Relaxed structures: amorphous Fe69Y16Si15

A learned potential made each cell by melting and quenching, and DFT then relaxed it at 0 K.

A cell of the glass, with its volume free (69 Fe, 15 Si and 16 Y atoms), relaxed in r2SCAN:
100
Lattice="11.4477 0 0 0 11.4477 0 0 0 11.4477" pbc="T T T"
Fe 10.502 5.288 0.298
Si 9.738 9.997 0.291
Fe 0.529 11.173 0.561
Si 4.985 8.974 0.832
Fe 7.422 10.03 0.781
Fe 8.902 7.784 0.912
Fe 1.347 6.647 1.037
Fe 1.058 4.077 1.196
Fe 10.907 2.259 1.319
Y 7.657 5.295 1.297
Y 4.125 6.169 1.331
Fe 2.67 8.991 1.334
Fe 0.159 9.014 1.52
Fe 8.974 0.287 1.828
Si 8.66 2.691 1.808
Fe 1.865 1.438 1.855
Fe 6.065 3.11 1.932
Y 4.617 0.317 2.012
Fe 10.7 6.825 2.18
Fe 6.846 8.108 2.222
Fe 2.927 3.57 2.722
Fe 9.279 9.416 2.736
Si 11.077 0.093 2.778
Fe 10.143 4.442 2.923
Fe 1.866 10.479 3.05
Fe 1.659 7.752 3.115
Si 7.102 10.441 3.142
Fe 7.224 1.335 3.165
Fe 1.053 5.336 3.204
Fe 0.681 2.743 3.523
Fe 8.75 7.183 3.547
Y 4.316 8.715 3.82
Fe 7.877 3.545 3.893
Fe 9.819 1.918 4.021
Fe 3.199 5.911 4.05
Si 2.696 1.228 4.098
Fe 11.341 9.411 4.067
Y 6.078 6.007 4.312
Y 5.092 2.883 4.475
Fe 10.95 6.925 4.542
Fe 7.415 8.733 4.721
Fe 0.466 0.592 4.842
Fe 9.155 10.994 4.808
Si 8.933 5.347 4.996
Fe 2.354 3.872 5.123
Fe 11.229 4.449 5.086
Fe 1.711 8.417 5.33
Si 7.732 1.745 5.55
Fe 2.317 10.758 5.642
Y 5.636 11.16 5.559
Si 1.382 6.079 5.683
Fe 9.742 8.536 5.808
Si 0.328 2.504 6.103
Fe 9.389 3.362 6.106
Si 11.326 10.33 6.244
Fe 7.052 4.102 6.338
Fe 3.568 6.684 6.306
Fe 3.071 1.82 6.359
Fe 7.903 6.94 6.402
Fe 5.735 8.107 6.417
Fe 9.897 1.025 6.747
Fe 10.526 6.002 6.806
Si 3.615 9.093 6.81
Fe 4.372 4.097 6.874
Fe 7.845 9.343 7.129
Fe 5.863 2.149 7.242
Si 5.756 5.963 7.237
Fe 7.713 0.297 7.47
Fe 3.79 11.33 7.658
Y 1.802 4.338 8.033
Fe 8.541 5.164 8.026
Y 0.936 8.098 7.994
Fe 5.67 9.793 8.075
Fe 9.863 10.237 8.052
Y 1.105 0.69 8.199
Fe 8.105 2.547 8.234
Fe 10.495 3.319 8.159
Fe 9.528 7.654 8.277
Si 3.849 2.13 8.618
Fe 6.977 7.435 8.73
Fe 5.713 0.549 9.006
Fe 10.743 5.632 9.205
Y 4.09 7.448 9.379
Y 6.123 4.42 9.529
Fe 7.927 10.898 9.602
Fe 11.255 9.909 10.003
Y 9.986 1.139 10.146
Fe 8.475 8.762 10.083
Fe 9.044 3.895 10.212
Fe 0.183 3.672 10.339
Fe 8.58 6.32 10.279
Fe 6.01 9.889 10.347
Fe 1.419 5.887 10.37
Y 3.202 10.85 10.49
Fe 10.787 7.603 10.804
Si 1.582 8.406 10.812
Fe 1.206 1.687 11.065
Fe 6.588 7.546 11.195
Y 6.913 1.574 11.265
Y 3.455 3.189 11.296

A cell of the glass, with its volume free (69 Fe, 15 Si and 16 Y atoms), relaxed in r2SCAN:
100
Lattice="11.4116 0 0 0 11.4116 0 0 0 11.4116" pbc="T T T"
Fe 1.61 1.661 0.219
Fe 7.432 1.773 0.285
Fe 4.427 5.613 0.286
Y 1.353 10.073 0.288
Fe 6.89 4.193 0.389
Si 2.736 7.462 0.357
Fe 5.622 0.184 0.607
Fe 6.638 6.588 0.65
Fe 4.025 9.68 0.722
Fe 0.058 7.387 0.833
Y 10.147 0.635 0.874
Fe 10.349 5.157 0.852
Si 8.95 7.244 0.957
Fe 6.493 9.178 1.165
Fe 3.375 0.552 1.53
Fe 0.066 3.083 1.738
Fe 8.975 9.481 1.701
Fe 8.968 2.911 1.862
Si 2.613 2.813 2.136
Fe 8.268 5.152 2.123
Fe 3.006 5.83 2.201
Fe 4.595 7.644 2.179
Fe 7.631 0.07 2.289
Fe 5.608 5.139 2.366
Si 1.12 0.736 2.482
Si 0.607 5.551 2.513
Fe 1.593 7.927 2.565
Fe 11.376 9.808 2.687
Fe 5.071 10.591 2.694
Fe 7.04 7.285 2.834
Fe 2.56 10.089 2.895
Y 5.964 2.322 2.965
Fe 7.252 9.558 3.631
Fe 3.704 4.21 3.705
Fe 10.408 4.41 3.826
Y 9.888 7.455 3.813
Fe 10.587 1.443 3.851
Si 9.474 10.544 4.007
Si 8.549 3.039 4.115
Fe 1.095 3.25 4.052
Fe 7.432 5.247 4.353
Fe 4.984 6.293 4.401
Y 3.226 0.875 4.621
Si 5.984 11.303 4.688
Y 2.028 6.299 4.952
Y 4.377 8.959 4.976
Fe 8.083 0.839 5.055
Si 7.031 7.656 5.179
Si 5.333 4.162 5.316
Y 0.947 9.755 5.42
Si 0.645 1.573 5.851
Fe 9.829 2.389 5.951
Fe 7.603 10.026 6.027
Si 5.573 1.812 6.121
Fe 7.409 3.296 6.133
Fe 9.183 4.913 6.123
Fe 0.063 4.018 6.29
Fe 11.116 6.284 6.284
Fe 6.554 5.748 6.542
Y 2.799 3.338 6.655
Fe 4.165 5.8 7.063
Fe 5.734 11.066 7.207
Y 10.091 11.209 7.216
Y 8.849 7.674 7.429
Fe 7.513 1.255 7.524
Fe 2.668 7.99 7.544
Fe 1.877 0.633 7.671
Fe 5.617 3.681 7.707
Fe 0.297 8.017 7.692
Si 3.534 10.331 7.73
Fe 1.753 5.808 7.893
Y 5.633 8.104 7.99
Fe 0.201 2.36 8.121
Fe 4.36 1.415 8.25
Fe 9.24 3.008 8.174
Fe 7.904 5.025 8.3
Fe 1.308 9.92 8.667
Fe 7.639 10.312 8.656
Fe 3.787 4.375 9.05
Y 10.678 5.373 9.056
Si 2.303 2.315 9.417
Fe 7.072 3.097 9.508
Fe 3.448 6.615 9.502
Si 0.3 0.463 9.673
Fe 6.282 0.825 9.665
Fe 8.946 1.085 9.662
Fe 5.871 5.53 9.657
Fe 3.252 9.005 9.812
Fe 1.189 7.576 9.856
Fe 5.548 10.029 10.083
Fe 3.503 0.114 10.198
Y 10.093 9.147 10.169
Fe 7.429 8.314 10.399
Fe 11.151 2.651 10.459
Fe 8.328 5.955 10.482
Fe 9.072 3.541 10.912
Fe 5.036 7.811 10.912
Fe 7.788 10.769 11.138
Y 4.538 2.733 11.212
Y 1.681 4.706 11.174

A cell of the glass, with its volume free (69 Fe, 15 Si and 16 Y atoms), relaxed in r2SCAN:
100
Lattice="11.4322 0 0 0 11.4322 0 0 0 11.4322" pbc="T T T"
Fe 1.001 6.893 0.07
Si 4.335 1.037 0.258
Fe 9.462 1.841 0.312
Fe 6.145 4.442 0.384
Fe 2.303 2.556 0.471
Fe 6.684 1.975 0.725
Si 10.548 8.151 0.939
Fe 8.642 4.116 0.971
Fe 4.099 9.897 1.076
Fe 2.993 7.479 1.194
Fe 1.359 9.518 1.166
Si 8.082 0.04 1.303
Si 0.809 0.876 1.568
Fe 11.168 3.182 1.692
Fe 10.841 5.634 1.704
Fe 4.199 3.026 1.802
Y 7.681 6.661 1.802
Fe 4.549 5.557 1.876
Fe 6.562 9.588 1.906
Fe 2.029 5.009 1.979
Fe 3.107 0.42 2.184
Fe 5.601 0.492 2.24
Fe 8.987 9.421 2.299
Fe 10.225 0.191 2.53
Fe 8.883 2.235 2.545
Si 1.008 7.34 2.563
Fe 4.957 7.973 2.606
Fe 1.949 2.592 2.951
Fe 11.365 9.536 3.094
Y 6.469 3.532 3.198
Fe 10.158 7.442 3.22
Fe 2.686 9.217 3.155
Fe 9.33 4.713 3.341
Fe 3.024 6.668 3.601
Fe 4.861 10.277 3.756
Fe 10.935 2.067 3.868
Fe 1.504 11.342 3.871
Fe 3.554 4.275 3.99
Y 7.829 0.153 4.238
Si 5.309 6.12 4.273
Y 0.594 4.899 4.486
Y 7.113 8.383 4.658
Y 4.208 1.571 4.871
Si 8.891 2.931 4.925
Fe 7.455 5.162 4.908
Si 10.777 11.262 4.86
Fe 4.168 8.331 4.98
Fe 9.829 9.049 5.009
Si 9.38 6.608 5.135
Fe 1.481 1.954 5.206
Y 1.178 8.278 5.505
Fe 3.112 10.559 5.744
Fe 5.081 4.226 5.982
Fe 3.522 6.108 5.951
Si 5.694 10.585 6.133
Fe 9.129 4.744 6.422
Fe 2.655 3.822 6.465
Fe 0.926 11.083 6.61
Fe 10.977 6.282 6.901
Y 7.038 2.116 7.138
Fe 9.197 7.931 7.147
Y 11.19 3.132 7.334
Fe 2.256 1.514 7.415
Y 6.699 6.149 7.371
Fe 1.79 5.868 7.518
Si 7.075 8.943 7.504
Y 9.32 10.861 7.496
Fe 4.36 0.336 7.725
Y 4.067 8.569 7.811
Fe 4.323 2.84 7.971
Si 8.54 4.044 8.542
Fe 3.941 5.218 8.451
Fe 2.274 10.665 8.618
Si 0.305 0.558 8.747
Fe 9.513 6.124 8.687
Fe 6.371 10.752 8.73
Y 0.216 8.438 8.867
Fe 6.041 4.171 9.16
Fe 9.705 1.778 9.324
Fe 2.144 3.736 9.281
Fe 0.372 5.479 9.337
Fe 3.069 1.474 9.642
Si 2.531 6.756 9.646
Fe 5.648 1.4 9.674
Fe 4.238 10.639 10
Fe 7.969 0.482 10.175
Y 8.204 8.625 10.19
Fe 7.673 2.916 10.32
Fe 10.094 4.008 10.365
Fe 7.792 5.507 10.387
Fe 0.377 2.165 10.538
Fe 4.454 3.254 10.621
Fe 2.611 8.947 10.568
Y 5.212 7.302 10.878
Fe 10.018 6.288 10.998
Y 10.608 10.804 11.142
Fe 2.123 11.368 11.172
Fe 3.172 5.092 11.281
Fe 6.183 10.87 11.348
Si 0.801 4.452 11.421

A cell of the glass, with its volume free (69 Fe, 15 Si and 16 Y atoms), relaxed in r2SCAN:
100
Lattice="11.44 0 0 0 11.44 0 0 0 11.44" pbc="T T T"
Fe 1.796 10.357 0.132
Y 4.013 5.708 0.152
Fe 0.581 1.141 0.376
Fe 6.817 1.94 0.407
Fe 10.494 5.412 0.57
Y 10.142 10.123 0.685
Fe 4.66 2.738 0.975
Fe 5.485 8.469 1.02
Fe 2.926 0.992 1.229
Fe 6.464 4.323 1.167
Fe 8.385 5.842 1.43
Fe 7.945 8.271 1.603
Si 2.595 3.59 1.735
Fe 8.867 3.263 1.759
Fe 10.339 7.495 1.814
Fe 3.533 10.075 1.821
Fe 6.714 10.267 1.831
Si 1.02 6.146 1.862
Fe 1.223 8.673 1.912
Fe 0.175 3.722 2.037
Si 5.207 0.608 2.098
Fe 8.021 0.787 2.116
Fe 10.468 1.37 2.341
Fe 6.262 6.462 2.343
Fe 1.003 10.993 2.448
Fe 6.438 2.583 2.912
Fe 4.81 4.601 2.894
Fe 1.385 1.887 3
Si 10.055 5.268 3.026
Y 3.615 7.316 3.053
Fe 3.961 2.373 3.329
Fe 7.623 4.587 3.463
Fe 8.543 7.107 3.645
Fe 3.135 0.249 3.66
Si 6.554 8.375 3.746
Fe 5.074 10.12 3.701
Y 8.994 10.149 3.886
Fe 6.514 0.581 4.248
Fe 8.664 1.865 4.169
Fe 2.379 9.513 4.195
Fe 10.539 3.302 4.297
Y 1.945 4.41 4.45
Y 11.419 7.628 4.541
Fe 6.561 6.14 5.021
Fe 5.002 3.628 5.07
Fe 8.995 5.451 5.244
Y 0.49 0.53 5.368
Fe 7.427 3.393 5.569
Fe 4.557 8.366 5.583
Fe 3.05 1.864 5.661
Si 4.268 5.903 5.68
Fe 2.402 7.356 5.738
Fe 3.935 10.79 5.682
Si 6.379 10.01 5.882
Fe 8.167 8.142 6.012
Si 11.008 4.956 6.096
Fe 9.72 3.068 6.619
Si 10.388 9.492 6.602
Fe 2.157 9.487 6.691
Y 8.637 0.387 6.814
Y 5.482 1.348 6.91
Fe 3.387 4.064 6.996
Fe 5.768 4.684 7.117
Fe 9.924 7.019 7.141
Fe 0.783 3.184 7.163
Fe 1.323 5.804 7.158
Fe 6.138 7.552 7.241
Fe 7.953 5.527 7.311
Si 2.953 0.025 7.717
Fe 0.597 8.072 7.683
Fe 4.703 9.669 7.783
Si 7.638 3.062 7.881
Fe 2.669 2.208 8.232
Y 3.447 6.974 8.344
Fe 7.124 9.661 8.322
Fe 9.607 8.889 8.856
Y 0.142 11.09 8.893
Fe 9.752 2.171 9.046
Y 10.706 5.081 8.995
Fe 7.918 7.333 8.961
Si 2.168 4.426 9.111
Si 6.031 5.956 9.118
Fe 2.656 9.605 9.25
Fe 7.412 1.395 9.531
Fe 0.692 2.497 9.588
Y 5.052 3.212 9.559
Si 8.702 10.955 9.68
Fe 5.47 8.269 9.809
Fe 2.474 0.623 10.047
Y 8.102 4.264 10.438
Y 0.746 7.59 10.615
Y 5.118 11.136 10.622
Fe 7.499 9.166 10.807
Fe 2.654 2.79 10.909
Fe 9.239 7.375 10.999
Fe 10.626 3.086 11.323
Fe 1.148 4.532 11.342
Fe 6.819 6.765 11.273
Si 3.428 8.619 11.294
Fe 9.111 1.296 11.363
